Relaxed structures: amorphous Co80B12Al8

A learned potential made each cell by melting and quenching, and DFT then relaxed it at 0 K.

A cell of the glass, with its volume free (8 Al, 12 B and 80 Co atoms), relaxed in r2SCAN:
100
Lattice="10.1396 0 0 0 10.1396 0 0 0 10.1396" pbc="T T T"
Co 9.695 3.717 0.554
Co 5.232 4.313 0.649
Co 1.306 5.219 0.575
Co 6.084 7.945 0.6
Co 0.377 1.056 0.703
Co 2.345 7.275 0.676
Co 2.862 1.479 0.758
B 9.365 5.736 0.88
Co 7.104 5.823 0.911
Co 5.178 0.071 1.024
Co 8.543 7.722 1.048
B 8.768 9.934 0.99
Co 3.034 3.88 1.192
Co 7.412 3.531 1.254
Co 4.455 6.392 1.338
Co 3.172 9.281 1.384
Co 0.51 8.886 1.463
B 1.257 2.637 1.61
Co 7.434 1.284 1.765
Co 5.024 2.46 2.114
B 2.519 5.876 2.229
Co 7.14 9.183 2.194
Co 0.481 6.666 2.308
Co 9.389 2.515 2.593
Co 1.482 0.49 2.673
Co 8.658 5.033 2.664
Co 0.919 4.282 2.807
Co 9.21 0.156 2.974
Co 5.957 4.741 2.956
Co 6.742 6.943 3.067
Co 2.602 2.44 3.182
Co 2.345 8.188 3.174
Co 5.011 8.633 3.166
Co 3.724 0.446 3.332
Co 6.013 0.717 3.425
Co 3.646 4.442 3.365
Co 8.953 7.842 3.526
B 0.542 9.004 3.638
Co 7.25 2.971 3.694
Co 4.281 6.544 3.686
Co 1.969 6.108 4.138
B 8.728 1.573 4.423
Co 0.65 1.748 4.541
Al 4.87 2.544 4.554
Co 9.887 5.8 4.566
Al 7.164 9.169 4.702
Co 7.504 5.299 4.779
Co 9.311 3.581 4.852
Co 1.867 3.884 4.944
Co 2 9.832 5.007
Co 9.545 9.765 5.266
B 3.368 5.465 5.442
Al 5.692 7.13 5.44
Co 0.669 7.779 5.353
Co 7.009 1.287 5.471
Co 5.213 4.694 5.474
Co 3.185 7.77 5.5
Co 4.763 10.129 5.464
Co 2.88 1.759 5.726
Co 8.218 7.334 5.861
B 1.06 1.007 6.42
Co 7.255 3.491 6.412
Co 9.172 1.644 6.49
Co 1.556 5.715 6.478
Co 9.164 5.141 6.709
B 6.232 0.075 6.869
Co 0.89 3.121 6.869
Co 5.103 2.328 6.983
Co 3.206 3.921 7.054
Co 6.821 5.782 7.145
Co 4.161 6.254 7.192
Co 0.957 9.276 7.235
Co 8.084 9.446 7.155
Al 3.382 9.385 7.312
Co 5.779 8.312 7.535
B 5.21 4.422 7.551
Co 9.805 7.312 7.552
Co 7.147 1.597 7.895
Co 2.819 1.455 8.068
Co 9.052 3.279 8.231
B 8.809 0.729 8.281
Al 2.094 7.298 8.251
Co 0.548 1.19 8.428
Co 5.119 0.389 8.501
Co 0.606 5.103 8.489
Co 7.715 7.651 8.747
Co 6.724 3.892 8.822
Co 4.16 3.096 9.106
Co 8.52 5.502 9.135
Al 5.597 6.157 9.131
Co 3.24 5.308 9.208
Co 9.51 9.327 9.32
Al 1.633 3.109 9.385
Co 4.162 8.225 9.404
B 3.619 0.078 9.647
Co 1.775 9.488 9.562
Co 7.18 9.813 9.712
Co 0.201 7.165 9.832
Co 8.542 1.777 9.95
Al 6.031 1.973 10.041

A cell of the glass, with its volume free (8 Al, 12 B and 80 Co atoms), relaxed in r2SCAN:
100
Lattice="10.1513 0 0 0 10.1513 0 0 0 10.1513" pbc="T T T"
B 10.044 6.884 0.05
Co 3.659 2.797 0.298
Co 1.463 3.39 0.322
Co 1.973 0.996 0.541
Co 2.996 8.95 0.526
Co 3.584 5.082 0.582
Co 5.709 4.021 0.665
Co 7.006 7.99 0.716
Co 9.772 1.58 0.872
Co 6.94 1.788 0.943
Co 8.269 3.837 0.941
Al 0.32 9.138 1.09
Co 0.08 5.229 1.264
Al 1.997 6.886 1.459
Co 4.625 7.157 1.506
Co 8.204 9.907 1.478
Co 5.437 9.486 1.674
Co 8.994 7.223 1.819
B 3.543 0.321 1.862
Co 6.826 5.926 1.916
B 4.185 3.642 2.15
Co 4.942 1.816 2.153
Co 2.522 2.126 2.392
Co 0.351 3.195 2.41
Co 2.39 4.575 2.559
B 3.544 8.705 2.551
Co 6.457 3.682 2.732
Co 1.872 9.808 2.766
Co 8.356 2.396 2.869
Co 8.646 4.855 3.104
Co 7.009 8.108 3.055
Co 4.635 5.314 3.221
B 8.958 8.863 3.168
Al 6.769 0.643 3.284
Co 0.711 7.86 3.314
Co 9.665 0.609 3.381
Co 4.214 0.122 3.828
Co 0.589 5.384 3.803
Co 2.686 6.669 3.855
Co 4.739 7.653 3.865
B 1.68 3.323 4.083
Co 3.702 3.005 4.188
Co 8.799 7.095 4.292
Co 1.644 1.26 4.447
Co 6.724 5.48 4.36
B 5.944 9.128 4.489
Co 5.896 2.619 4.64
B 7.828 3.672 4.621
Co 9.954 3.144 4.71
Co 7.937 9.466 4.994
Al 2.435 8.876 5.103
Co 0.075 9.27 5.118
Co 8.067 1.69 5.218
Co 2.549 4.83 5.294
B 9.982 1.178 5.504
Co 6.619 7.432 5.506
Co 5.912 0.565 5.65
Co 0.73 6.806 5.599
Co 8.892 5.206 5.671
Co 4.781 5.748 5.727
Co 3.516 0.833 6
Co 4.609 8.745 6.039
Co 1.892 2.759 6.274
Al 4.448 3.064 6.528
Co 6.904 3.899 6.506
Co 8.739 7.832 6.565
Co 1.293 0.529 6.797
Co 9.25 2.842 6.948
Co 0.728 4.638 6.997
Al 2.636 6.544 7.141
Co 0.75 8.463 7.235
Co 7.051 1.663 7.331
Co 6.855 9.017 7.327
Co 9.064 0.254 7.376
Co 7.177 6.173 7.487
B 8.598 4.699 7.591
Co 5.084 7.21 7.638
Co 5.057 0.327 7.789
Co 9.783 6.396 8.026
Co 3.091 9.111 8.001
Co 4.887 4.835 8.144
Co 2.739 4.014 8.27
Al 2.934 1.504 8.403
Co 0.596 2.177 8.599
Co 7.169 4.156 8.939
B 7.036 7.695 8.874
Al 5.57 2.407 9.003
Co 0.809 10.067 9.037
Co 8.368 2.075 9.181
Co 9.687 4.166 9.204
Co 8.935 8.415 9.238
Co 1.38 7.816 9.283
Co 1.458 5.54 9.412
Co 3.514 6.905 9.407
Co 7.015 10.137 9.421
Co 5.148 8.584 9.482
B 9.044 0.22 9.676
Co 5.842 6.143 9.792
Co 8.222 6.07 9.887
Co 4.472 0.588 10.105

A cell of the glass, with its volume free (8 Al, 12 B and 80 Co atoms), relaxed in r2SCAN:
100
Lattice="10.1428 0 0 0 10.1428 0 0 0 10.1428" pbc="T T T"
Co 6.158 5.332 0.006
Co 0.524 6.264 0.028
B 9.972 4.336 0.102
Co 5.897 9.677 0.105
Co 3.607 0.145 0.21
Co 8.258 9.344 0.204
B 9.946 0.435 0.352
Co 8.343 5.608 0.527
Co 5.616 2.954 0.596
Co 0.048 2.494 0.795
Co 7.662 1.362 0.925
Co 2.816 2.381 0.945
Co 6.561 7.549 0.921
Co 0.454 8.595 0.912
Co 2.592 6.956 1.011
B 2.439 8.996 1.136
Co 1.805 4.647 1.438
Co 1.455 0.561 1.694
Co 4.713 6.197 1.707
Co 5.314 1.099 1.81
Co 7.654 3.488 1.874
B 5.72 4.494 1.906
Co 4.339 8.637 1.906
Co 9.664 4.617 2.145
Co 8.543 7.689 2.06
Co 9.255 0.133 2.234
Co 3.9 3.788 2.461
Al 0.67 6.691 2.51
Co 6.872 9.547 2.462
Co 7.193 5.726 2.667
Co 3.424 0.717 3.007
B 7.427 1.448 3.007
Co 9.403 2.312 3.06
Co 2.114 8.719 3.099
Al 1.76 2.67 3.151
Co 2.886 6.121 3.256
Co 5.715 7.553 3.435
Co 6.085 3.374 3.556
Co 9.947 8.597 3.683
B 4.95 9.481 3.662
B 8.71 4.178 3.926
Co 4.94 5.415 4.046
Co 0.856 0.602 4.102
Co 5.88 0.967 4.237
Co 0.746 4.625 4.173
Co 9.135 6.227 4.205
Co 8.269 0.117 4.396
Co 7.657 7.905 4.432
Co 4.126 2.469 4.491
Co 2.935 4.391 4.825
Al 3.703 7.902 4.782
Co 7.845 2.515 4.867
Co 7.142 5.052 5.027
Co 1.365 6.993 4.968
B 1.497 9.113 5.048
Co 0.049 2.593 5.232
Co 3.336 0.12 5.336
B 5.999 2.542 5.575
Co 5.754 9.115 5.583
Co 2.249 2.428 5.824
Co 9.118 4.509 6.046
B 10.011 6.295 6.021
Co 9.802 8.643 6.022
B 7.776 9.089 6.03
Co 5.158 4.253 6.138
Al 5.831 6.744 6.073
Co 3.307 6.069 6.296
Al 9.087 0.811 6.516
Co 6.764 0.879 6.482
Co 1.239 0.535 6.67
Co 1.267 4.812 6.652
Co 8.265 6.959 6.685
Co 4.539 1.844 6.836
Co 2.058 8.397 6.83
Al 7.741 2.992 7.261
Co 4.151 7.99 7.413
Co 0.239 2.725 7.639
Co 3.29 3.945 7.564
Co 0.58 6.948 7.749
B 2.258 2.094 7.796
Co 7.17 5.299 7.876
Co 3.093 0.106 7.974
Co 7.773 9.351 7.987
Co 5.325 9.888 7.978
Co 4.795 5.776 8.183
Co 9.5 4.927 8.346
Co 5.596 3.592 8.479
Co 6.332 7.605 8.482
Al 0.105 9.345 8.46
Co 2.536 6.095 8.725
Co 6.557 1.458 8.928
Co 8.974 1.308 8.951
Co 3.886 2.116 9.098
Al 8.68 7.294 9.119
Co 1.593 3.767 9.291
Co 2.247 8.462 9.252
Co 1.405 1.125 9.375
Co 7.971 3.423 9.681
Co 4.422 7.639 9.823
Co 3.842 4.551 10.095

A cell of the glass, with its volume free (8 Al, 12 B and 80 Co atoms), relaxed in r2SCAN:
100
Lattice="10.1533 0 0 0 10.1533 0 0 0 10.1533" pbc="T T T"
B 3.286 8.326 0.012
Co 2.111 2.327 0.072
Co 6.286 1.458 0.232
Co 4.817 5.602 0.302
Co 2.452 6.592 0.295
Co 2.477 10.121 0.268
Co 1.16 4.583 0.749
Co 7.104 9.148 0.66
Co 0.209 6.737 0.776
Co 9.827 9.094 0.88
Co 4.818 9.663 0.954
Co 8.564 0.817 1.219
B 6.036 7.179 1.212
Co 8.176 7.222 1.173
Co 10.07 2.802 1.5
Co 6.852 5.338 1.503
Co 7.744 3.05 1.623
Co 1.713 8.359 1.718
Co 4.061 7.574 1.786
Co 1.273 0.898 1.936
Co 3.971 1.397 1.904
Co 3.188 5.198 1.97
Al 5.237 3.65 2.085
Co 9.043 5.177 2.186
Co 2.434 3.052 2.273
Co 6.415 0.922 2.531
Co 6.008 8.588 2.776
Co 8.305 9.173 2.855
Co 0.927 4.796 3.102
Co 10.059 7.288 3.067
Co 5.132 6.054 3.287
Co 7.484 6.717 3.349
Co 8.615 1.574 3.397
Co 2.769 9.48 3.427
B 9.319 3.575 3.45
Co 0.286 9.779 3.464
Co 2.58 6.903 3.567
Co 7.168 3.962 3.716
Co 0.721 2.252 3.911
B 4.31 8.027 3.873
Co 5.098 2.473 4.054
Co 4.827 0.039 4.241
Co 2.918 1.62 4.221
Al 2.883 4.315 4.368
B 7.02 1.979 4.609
Co 9.025 5.421 4.601
B 5.188 4.449 4.692
Co 7.167 10.089 4.778
B 0.438 4.007 4.934
Co 5.978 7.992 5.042
Co 1.097 5.989 5.145
Al 8.794 8 5.084
Co 1.146 8.322 5.077
Co 6.532 5.793 5.324
Co 9.322 0.379 5.369
Co 8.896 2.919 5.435
Co 1.51 0.376 5.655
Co 4.094 6.056 5.677
Co 3.529 8.567 5.722
B 5.618 1.506 5.753
Co 6.442 3.376 5.984
B 7.969 4.609 6.019
Co 4.071 3.282 6.069
Co 1.435 2.748 6.233
B 2.313 7.01 6.305
Co 3.657 0.998 6.475
Co 5.561 9.847 6.586
Co 10.013 4.706 6.807
Co 8.047 6.449 6.919
Al 7.556 1.267 7.043
Co 2.29 4.883 6.995
Co 0.195 7.152 7.055
B 1.826 8.609 7.082
Co 7.736 8.795 7.107
Al 5.595 7.388 7.318
Co 9.87 1.714 7.445
Co 10.056 9.508 7.428
Co 8.035 3.814 7.826
Al 4.897 4.837 7.796
Co 5.531 2.286 7.926
Co 1.883 0.677 8.06
Co 3.05 2.767 8.053
Co 3.147 6.904 8.118
Al 3.728 9.212 8.153
B 8.975 5.648 8.406
Co 0.532 3.402 8.819
Co 0.813 5.833 8.831
Co 6.101 9.826 8.765
Co 8.423 10.061 9.05
Co 9.046 7.687 9.088
Co 7.051 6.298 9.227
Co 1.318 8.416 9.154
Co 4.138 1.055 9.33
Co 2.862 4.656 9.337
Co 8.49 2.301 9.532
Al 6.576 3.89 9.729
Co 5.157 7.808 9.652
Co 0.262 0.926 9.78
Co 4.333 3.15 10.112
Co 8.973 4.661 10.098
